Relaxed surfaces of Ba4Mn2Hf2O11 (P42/mmc)

Miller indices refer to the conventional cell with roughly a = 8.2 Å, c = 8.0 Å. A slab's termination, or an adsorbate's site, needn't be the most stable one. Unless it was free, the lattice is the bulk crystal's, which may come from another functional.

A (100) slab (16 Ba, 8 Hf, 8 Mn and 44 O atoms, net moment 1 μB), relaxed in r2SCAN with the first 38 atoms held:
76
Lattice="8.0979 0 0 0 8.2156 0 0 0 30.3861" pbc="T T F"
Mn 0 0 12.008
O 1.966 0 12.008
Hf 4.049 0 12.008
O 6.131 0 12.008
O 0 1.99 12.008
O 4.049 2.048 12.008
Hf 0 4.108 12.008
O 2.024 4.108 12.008
Hf 4.049 4.108 12.008
O 6.073 4.108 12.008
O 0 6.226 12.008
O 4.049 6.168 12.008
Ba 2.024 2.052 14.064
Ba 6.073 2.052 14.064
O 0 4.108 14.068
O 4.049 4.108 14.126
Ba 2.024 6.164 14.064
Ba 6.073 6.164 14.064
O 4.049 0 14.156
O 0 0 14.27
Mn 0 0 16.116
Mn 4.049 0 16.116
O 4.049 1.845 16.116
O 0 1.96 16.116
Hf 0 4.108 16.116
O 2.083 4.108 16.116
Mn 4.049 4.108 16.116
O 6.015 4.108 16.116
O 0 6.256 16.116
O 4.049 6.37 16.116
O 0 0 17.961
O 4.049 0 18.075
O 4.049 4.108 18.105
Ba 2.024 2.052 18.167
Ba 6.073 2.052 18.167
O 0 4.108 18.163
Ba 2.024 6.164 18.167
Ba 6.073 6.164 18.167
O 4.049 1.815 7.916
O 0 1.899 7.867
Hf 0 4.108 7.892
O 2.047 4.108 7.876
Mn 4.049 4.108 7.912
O 6.051 4.108 7.876
O 0 6.317 7.867
O 4.049 6.401 7.916
Mn 0 0 8.035
Mn 4.049 0 8.089
O 0 0 9.842
O 4.049 0 9.917
Ba 2.053 2.099 9.867
Ba 6.045 2.099 9.867
O 0 4.108 9.866
Ba 2.053 6.117 9.867
Ba 6.045 6.117 9.867
O 4.049 4.108 9.965
O 1.938 0 20.227
Hf 4.049 0 20.244
O 6.159 0 20.227
O 4.049 2.044 20.233
O 2.018 4.108 20.225
O 6.08 4.108 20.225
O 4.049 6.172 20.233
Mn 0 0 20.311
O 0 1.981 20.268
Hf 0 4.108 20.289
Hf 4.049 4.108 20.259
O 0 6.234 20.268
Ba 1.988 2.012 22.197
Ba 6.11 2.012 22.197
Ba 1.988 6.204 22.197
Ba 6.11 6.204 22.197
O 0 0 22.259
O 4.049 0 22.275
O 0 4.108 22.328
O 4.049 4.108 22.292

A (112) slab (32 Ba, 16 Hf, 16 Mn and 88 O atoms), relaxed in r2SCAN with the first 64 atoms held:
152
Lattice="11.6186 0 0 0 14.1622 0 0 0 30.6718" pbc="T T F"
O 7.266 5.75 12.847
O 10.233 5.809 12.807
O 1.305 5.875 12.76
O 10.162 12.831 12.847
O 7.195 12.89 12.807
O 4.505 12.956 12.76
O 4.312 5.717 12.871
O 1.498 12.798 12.871
O 0 1.022 13.675
Ba 2.908 1.022 13.675
Ba 8.711 1.022 13.675
Mn 2.905 4.563 13.675
Hf 8.714 4.563 13.675
Ba 2.902 8.103 13.675
O 5.809 8.103 13.675
Ba 8.717 8.103 13.675
Mn 2.905 11.644 13.675
Hf 8.714 11.644 13.675
O 7.195 3.317 14.543
O 1.498 3.408 14.479
O 10.162 3.375 14.503
O 10.233 10.398 14.543
O 4.312 10.489 14.479
O 7.266 10.456 14.503
O 4.505 3.25 14.59
O 1.305 10.331 14.59
Hf 0 2.18 15.336
Mn 5.809 2.18 15.336
Ba 0 5.723 15.334
O 2.905 5.687 15.288
Ba 5.809 5.718 15.338
Mn 0 9.261 15.336
Hf 5.809 9.261 15.336
Ba 0 12.799 15.338
O 2.905 12.768 15.288
Ba 5.809 12.804 15.334
O 8.714 5.753 15.384
O 8.714 12.834 15.384
O 4.423 1.043 16.128
O 7.114 1.109 16.082
O 1.386 8.124 16.128
O 10.314 8.19 16.082
O 1.457 0.984 16.169
O 10.121 0.951 16.192
O 7.307 8.032 16.192
O 4.352 8.066 16.169
O 0 3.337 16.997
Ba 2.908 3.337 16.997
Ba 8.711 3.337 16.997
Hf 2.905 6.878 16.997
Mn 8.714 6.878 16.997
Ba 2.902 10.418 16.997
O 5.809 10.418 16.997
Ba 8.717 10.418 16.997
Hf 2.905 13.959 16.997
Mn 8.714 13.959 16.997
O 1.457 5.69 17.825
O 10.121 5.724 17.801
O 4.352 12.771 17.825
O 7.307 12.805 17.801
O 4.423 5.632 17.865
O 7.114 5.565 17.912
O 10.314 12.646 17.912
O 1.386 12.713 17.865
O 6.921 12.546 7.872
Ba 6.325 0.673 8.642
Ba 6.158 8.317 8.699
Hf 5.717 4.282 8.843
Ba 9.454 12.487 8.921
O 3.992 3.315 9.045
O 8.547 8.018 9.007
Mn 6.006 11.581 9.031
O 8.683 0.873 9.122
O 7.205 3.274 9.361
O 4.579 10.313 9.531
O 1.712 10.505 9.494
O 10.001 10.213 9.654
O 7.327 10.371 9.666
O 5.445 12.951 10.098
O 5.749 5.64 10.173
Mn 8.729 9.28 10.333
O 0.023 12.87 10.297
Ba 8.788 5.986 10.384
Hf 2.927 9.458 10.443
Ba 2.728 12.721 10.364
Mn 8.657 1.964 10.517
Hf 3.083 2.224 10.546
Ba 2.796 5.883 10.611
O 1.503 1.184 10.92
O 4.294 7.843 10.895
O 1.424 8.027 11.236
O 7.219 8.052 11.209
O 4.438 1.134 11.255
O 10.204 1.269 11.319
O 7.069 1.131 11.437
O 10.199 8.011 11.394
Ba 11.5 10.5 11.661
O 2.876 3.544 11.942
O 8.716 3.458 11.934
Mn 5.858 13.891 11.908
Hf 11.512 13.96 11.877
Hf 5.803 6.964 12.011
Mn 11.596 7.004 12.016
Ba 5.908 10.619 12.043
Ba 11.556 3.319 12.142
O 8.701 10.331 12.086
O 2.995 10.486 12.093
Ba 5.934 3.356 12.184
Ba 0.124 8.084 18.488
Ba 5.747 8.121 18.53
Ba 0.098 0.821 18.629
O 8.804 0.954 18.579
O 2.892 1.109 18.586
Mn 5.787 4.436 18.656
Hf 11.612 4.476 18.661
O 8.686 7.896 18.73
O 2.907 7.983 18.738
Hf 5.703 11.642 18.795
Mn 0.049 11.711 18.764
Ba 5.69 0.94 19.011
O 1.26 10.309 19.234
O 4.39 3.429 19.277
O 7.233 3.413 19.435
O 4.395 10.171 19.353
O 10.247 10.306 19.418
O 1.41 3.388 19.463
O 10.103 3.597 19.776
O 7.312 10.256 19.752
Ba 8.605 5.557 20.061
Hf 8.893 9.216 20.126
Hf 8.736 1.982 20.228
Mn 2.847 9.477 20.154
Mn 2.919 2.16 20.339
Ba 2.979 5.454 20.288
Ba 8.538 12.882 20.308
O 5.833 12.732 20.375
O 11.558 5.8 20.5
O 11.254 12.652 20.573
O 1.518 1.069 21.006
O 4.192 1.227 21.018
O 10.388 1.127 21.141
O 7.522 0.935 21.178
O 1.395 8.166 21.31
O 2.872 10.568 21.549
O 9.8 8.125 21.627
Mn 0.196 14.021 21.641
O 2.738 3.422 21.665
Hf 11.526 7.158 21.829
Ba 3.644 13.116 21.751
Ba 0.349 3.124 21.973
Ba 0.515 10.767 22.03
O 1.111 13.057 22.8

A (100) slab (16 Ba, 8 Hf, 8 Mn and 44 O atoms, net moment 0.1 μB), relaxed in r2SCAN with the first 37 atoms held:
76
Lattice="8.0979 0 0 0 8.2156 0 0 0 30.1752" pbc="T T F"
O 4.049 0 11.912
O 4.049 4.108 11.941
Ba 2.024 2.052 12.004
Ba 6.073 2.052 12.004
O 0 4.108 11.999
Ba 2.024 6.164 12.004
Ba 6.073 6.164 12.004
Mn 0 0 14.06
O 1.966 0 14.06
Hf 4.049 0 14.06
O 6.131 0 14.06
O 0 1.99 14.06
O 4.049 2.048 14.06
Hf 0 4.108 14.06
O 2.024 4.108 14.06
Hf 4.049 4.108 14.06
O 6.073 4.108 14.06
O 0 6.226 14.06
O 4.049 6.168 14.06
Ba 2.024 2.052 16.116
Ba 6.073 2.052 16.116
O 0 4.108 16.12
Ba 2.024 6.164 16.116
Ba 6.073 6.164 16.116
O 4.049 0 16.208
O 4.049 4.108 16.178
O 0 0 16.322
Mn 0 0 18.167
Mn 4.049 0 18.167
O 4.049 1.845 18.167
O 0 1.96 18.167
Hf 0 4.108 18.167
O 2.083 4.108 18.167
Mn 4.049 4.108 18.167
O 6.015 4.108 18.167
O 0 6.256 18.167
O 4.049 6.37 18.167
O 0 4.108 7.851
O 0 0 8.003
Ba 2.09 2.115 8.037
Ba 6.008 2.115 8.037
O 4.049 4.108 8.025
Ba 2.09 6.101 8.037
Ba 6.008 6.101 8.037
O 4.049 0 8.066
Mn 0 0 9.872
O 4.049 1.871 9.938
O 0 1.966 9.869
Hf 0 4.108 9.896
O 2.075 4.108 9.923
O 6.022 4.108 9.923
O 0 6.25 9.869
O 4.049 6.345 9.938
Mn 4.049 0 9.952
Mn 4.049 4.108 9.966
O 0 0 11.714
O 0 0 19.993
O 4.049 0 20.089
O 4.049 4.108 20.123
O 0 4.108 20.25
Ba 1.98 2.039 20.331
Ba 6.118 2.039 20.331
Ba 1.98 6.177 20.331
Ba 6.118 6.177 20.331
O 1.968 0 22.113
Hf 4.049 0 22.106
O 6.13 0 22.113
Hf 4.049 4.108 22.115
Mn 0 0 22.151
O 0 1.999 22.178
O 4.049 2.047 22.192
Hf 0 4.108 22.245
O 0 6.217 22.178
O 4.049 6.169 22.192
O 2.028 4.108 22.312
O 6.07 4.108 22.312

A (101) slab (16 Ba, 8 Hf, 8 Mn and 44 O atoms), relaxed in r2SCAN with the first 31 atoms held:
76
Lattice="8.2156 0 0 0 11.5357 0 0 0 27.3797" pbc="T T F"
Mn 0 2.759 12.271
O 1.99 2.759 12.271
Hf 4.108 2.759 12.271
O 6.226 2.759 12.271
Ba 2.052 5.645 12.269
Ba 6.164 5.645 12.269
Mn 0 8.527 12.271
O 1.845 8.527 12.271
Mn 4.108 8.527 12.271
O 6.37 8.527 12.271
Ba 2.052 11.409 12.272
Ba 6.164 11.409 12.272
O 0 7.131 13.646
O 4.108 1.292 13.717
O 0 4.139 13.671
O 4.108 4.18 13.712
O 4.108 7.11 13.667
O 4.108 9.907 13.671
O 0 1.148 13.859
Ba 2.052 2.716 15.156
Ba 6.164 2.716 15.156
Hf 0 5.601 15.154
O 2.048 5.601 15.154
Hf 4.108 5.601 15.154
O 6.168 5.601 15.154
Ba 2.052 8.487 15.153
Ba 6.164 8.487 15.153
Mn 0 11.369 15.154
O 1.96 11.369 15.154
Hf 4.108 11.369 15.154
O 6.256 11.369 15.154
O 4.108 7.333 8.208
O 4.108 1.668 8.308
O 0 9.649 8.342
O 1.972 5.56 9.347
O 6.244 5.56 9.347
O 2.042 11.445 9.336
O 6.174 11.445 9.336
Hf 4.108 0.076 9.374
Hf 4.108 5.866 9.405
Ba 2.036 8.471 9.423
Ba 6.179 8.471 9.423
Ba 2.026 2.797 9.451
Ba 6.189 2.797 9.451
Hf 0 11.151 9.501
Mn 0 5.617 9.658
O 4.108 4.022 10.626
O 0 4.15 10.741
O 0 7.19 10.655
O 0 1.442 10.823
O 4.108 9.817 10.78
O 4.108 1.162 10.983
O 4.108 6.991 10.995
O 0 10.112 11.149
O 4.108 4.042 16.435
O 4.108 9.77 16.506
O 0 10.043 16.585
O 0 4.104 16.66
O 0 6.923 16.746
O 4.108 1.144 16.751
O 4.108 6.836 16.903
Mn 0 8.486 17.736
O 1.943 2.64 17.875
O 6.273 2.64 17.875
Mn 4.108 2.767 17.908
Mn 0 2.582 17.955
Ba 2.117 5.343 18.03
Ba 6.099 5.343 18.03
O 1.915 8.463 18.085
O 6.3 8.463 18.085
Hf 4.108 8.639 18.074
Ba 2.094 11.416 18.207
Ba 6.121 11.416 18.207
O 0 1.044 18.835
O 4.108 4.091 19.082
O 4.108 10.08 19.324

A (211) slab (32 Ba, 16 Hf, 16 Mn and 88 O atoms, net moment 2 μB), relaxed in r2SCAN with the first 46 atoms held:
152
Lattice="11.5357 0 0 0.1665 14.1613 0 0 0 29.2096" pbc="T T F"
O 5.851 1.002 12.279
O 4.467 5.834 12.942
O 7.355 5.837 12.945
O 10.174 12.799 12.86
O 1.547 5.871 12.969
O 10.285 5.874 12.971
O 1.63 12.952 12.969
O 4.622 12.972 12.983
O 8.86 10.607 13.705
Ba 0.126 3.472 13.784
Ba 5.891 3.469 13.782
O 8.777 3.468 13.787
Mn 0.166 7.012 13.781
Hf 5.934 7.012 13.781
Ba 0.207 10.552 13.779
O 3.092 10.556 13.776
Ba 5.977 10.555 13.781
Mn 0.25 14.092 13.781
Mn 6.018 14.092 13.781
O 3.009 3.417 13.858
O 7.247 1.052 14.58
O 10.239 1.072 14.594
O 1.583 8.149 14.592
O 4.513 8.186 14.618
O 7.402 8.19 14.621
O 10.322 8.153 14.594
O 1.695 1.225 14.703
O 6.018 13.022 15.284
O 0.25 12.938 15.402
Mn 3.009 2.28 15.454
Hf 8.777 2.28 15.454
Ba 3.049 5.818 15.455
O 5.934 5.783 15.507
Ba 8.82 5.82 15.457
Hf 3.092 9.361 15.454
Hf 8.86 9.361 15.454
Ba 3.135 12.903 15.454
Ba 8.9 12.901 15.452
O 0.166 5.699 15.624
O 4.323 3.335 16.206
O 7.315 3.488 16.315
O 10.306 3.508 16.329
O 1.671 10.535 16.291
O 10.318 10.531 16.288
O 4.601 10.572 16.317
O 7.398 10.569 16.315
O 2.891 5.877 7.565
O 8.639 6.021 7.566
O 3.474 12.97 7.565
O 8.666 12.96 7.661
Ba 3.02 3.626 8.625
Ba 8.711 3.724 8.556
Ba 3.548 10.645 8.563
Ba 8.497 10.74 8.792
Hf 3.102 0.083 8.935
O 11.501 3.752 8.908
Mn 3.182 6.899 8.913
Hf 8.559 0.079 9.037
O 5.798 3.648 9.016
Hf 8.889 7.236 8.969
O 5.961 10.635 9.074
O 1.51 1.173 9.259
O 10.197 1.057 9.442
O 10.57 8.265 9.408
O 4.509 1.295 9.608
O 7.163 1.357 9.562
O 4.189 8.247 9.596
O 7.357 8.28 9.6
Hf 0.086 2.357 10.23
Mn 5.856 2.497 10.333
O 2.982 5.838 10.391
O 8.885 5.872 10.378
O 3.116 12.977 10.419
Ba 0.188 5.836 10.514
Ba 5.899 5.915 10.452
Mn 5.932 9.444 10.483
Mn 11.628 9.397 10.598
Ba 5.967 12.915 10.604
O 8.678 13.013 10.564
Ba 11.662 12.956 10.66
O 10.257 10.657 10.916
O 1.587 10.551 11.105
O 1.595 3.419 11.243
O 7.26 3.511 11.234
O 4.494 3.448 11.307
O 10.182 3.396 11.317
O 4.525 10.573 11.301
O 7.428 10.73 11.424
O 0.271 8.187 11.969
O 0.102 1.007 12.127
Hf 8.798 4.643 12.117
Ba 3.056 8.214 12.103
O 5.948 8.217 12.056
Hf 3.074 11.716 12.115
Mn 8.922 11.66 12.084
Ba 2.923 1.148 12.204
Ba 8.769 1.149 12.208
Hf 3.011 4.605 12.161
Ba 8.814 8.34 12.175
Ba 0.145 1.034 17.027
O 3.066 1.151 16.972
Ba 0.246 7.997 17
Ba 5.896 0.994 17.082
Mn 5.897 4.605 17.07
O 3.101 8.132 17.108
O 8.827 8.184 17.142
Mn 6.005 11.729 17.104
Hf 0.226 11.751 17.125
O 8.695 1.132 17.158
Mn 0.132 4.673 17.168
Ba 5.973 8.122 17.181
O 1.649 5.677 17.838
O 10.303 12.934 17.84
O 4.606 5.717 17.88
O 1.704 12.939 17.897
O 4.659 12.853 17.911
O 7.356 12.837 17.963
O 10.345 5.74 18.31
O 0.474 3.345 18.5
O 7.554 6.001 18.46
Ba 3.07 3.397 18.689
Mn 9.038 7.004 18.676
O 5.966 3.499 18.766
Ba 8.907 3.496 18.788
Ba 3.114 10.511 18.761
Ba 8.808 10.549 18.81
Hf 3.091 6.871 18.862
Hf 3.167 13.978 18.941
Hf 8.912 13.992 18.943
O 6.028 10.36 18.983
O 0.233 10.72 18.983
O 1.597 8.059 19.593
O 10.302 0.939 19.651
O 1.506 1.04 19.657
O 4.633 8.02 19.678
O 4.404 1.101 19.789
O 7.392 1.049 19.905
O 9.962 8.152 19.856
Mn 0.067 2.235 20.01
Mn 11.605 9.112 20.048
Hf 5.917 2.251 20.28
O 3.072 5.514 20.308
O 3.116 12.626 20.324
O 9.018 12.601 20.328
Mn 5.71 9.362 20.444
Ba 0.351 5.649 20.468
Ba 0.25 12.974 20.493
Ba 5.734 5.679 20.591
Ba 6.079 12.643 20.552
O 10.68 3.494 20.838
O 5.932 3.485 21.702
O 6.148 10.4 21.724
